Relaxed surfaces of Mn2Rh2Sb (P4/nmm)

Miller indices refer to the conventional cell with roughly a = 4.3 Å, c = 9.0 Å. A slab's termination, or an adsorbate's site, needn't be the most stable one. Unless it was free, the lattice is the bulk crystal's, which may come from another functional.

A (001) slab (4 Mn, 4 Rh and 2 Sb atoms, net moment 18.1 μB), relaxed in RPBE:
10
Lattice="4.3061 0 0 0 4.3061 0 0 0 20.8764" pbc="T T F"
Sb 3.23 3.23 7.091
Mn 1.077 1.077 7.283
Rh 3.23 1.077 8.829
Rh 1.077 3.23 8.829
Mn 1.077 1.077 10.431
Mn 3.23 3.23 10.446
Rh 3.23 1.077 12.047
Rh 1.077 3.23 12.047
Mn 3.23 3.23 13.593
Sb 1.077 1.077 13.786

A (001) slab with O added as an adsorbate (8 Mn, 1 O, 8 Rh and 4 Sb atoms, net moment 34.1 μB), relaxed in RPBE with the first 12 atoms held:
21
Lattice="4.3061 4.3061 0 -4.3061 4.3061 0 0 0 20.8764" pbc="T T F"
Sb -1.077 3.23 5.841
Sb 3.23 3.23 5.841
Mn 1.077 1.077 6.033
Mn 1.077 5.383 6.033
Rh -1.077 1.077 7.579
Rh -3.23 3.23 7.579
Rh 1.077 3.23 7.579
Rh -1.077 5.383 7.579
Mn 1.077 1.077 9.181
Mn -1.077 3.23 9.196
Mn 3.23 3.23 9.196
Mn 1.077 5.383 9.181
Rh 1.094 3.23 10.799
Rh -1.077 5.4 10.799
Rh 3.23 5.365 10.799
Rh 1.059 7.536 10.799
Mn -1.077 3.23 12.334
Mn 3.23 3.23 12.303
Sb 1.077 1.077 12.533
Sb 1.077 5.383 12.533
O 3.23 3.23 13.924

A (001) slab with CO added as an adsorbate (1 C, 8 Mn, 1 O, 8 Rh and 4 Sb atoms, net moment 35.5 μB), relaxed in RPBE with the first 12 atoms held:
22
Lattice="4.3061 4.3061 0 -4.3061 4.3061 0 0 0 20.8764" pbc="T T F"
Sb -1.077 3.23 5.841
Sb 3.23 3.23 5.841
Mn 1.077 1.077 6.033
Mn 1.077 5.383 6.033
Rh -1.077 1.077 7.579
Rh -3.23 3.23 7.579
Rh 1.077 3.23 7.579
Rh -1.077 5.383 7.579
Mn 1.077 1.077 9.181
Mn -1.077 3.23 9.196
Mn 3.23 3.23 9.196
Mn 1.077 5.383 9.181
Rh 1.1 3.23 10.792
Rh -1.077 5.407 10.793
Rh 3.23 5.359 10.792
Rh 1.053 7.536 10.792
Mn -1.077 3.23 12.29
Sb 1.077 1.077 12.495
Mn 3.23 3.232 12.526
Sb 1.076 5.384 12.495
C 3.23 3.249 14.532
O 3.23 3.263 15.688

A (001) slab (8 Mn, 8 Rh and 4 Sb atoms, net moment 36.1 μB), relaxed in RPBE with the first 12 atoms held:
20
Lattice="4.3061 4.3061 0 -4.3061 4.3061 0 0 0 20.8764" pbc="T T F"
Sb -1.077 3.23 5.841
Sb 3.23 3.23 5.841
Mn 1.077 1.077 6.033
Mn 1.077 5.383 6.033
Rh -1.077 1.077 7.579
Rh -3.23 3.23 7.579
Rh 1.077 3.23 7.579
Rh -1.077 5.383 7.579
Mn 1.077 1.077 9.181
Mn -1.077 3.23 9.196
Mn 3.23 3.23 9.196
Mn 1.077 5.383 9.181
Rh -1.077 1.077 10.793
Rh -3.229 3.23 10.793
Rh 1.076 3.23 10.793
Rh -1.077 5.382 10.793
Mn -1.077 3.23 12.333
Mn 3.23 3.23 12.333
Sb 1.077 1.077 12.529
Sb 1.076 5.383 12.529
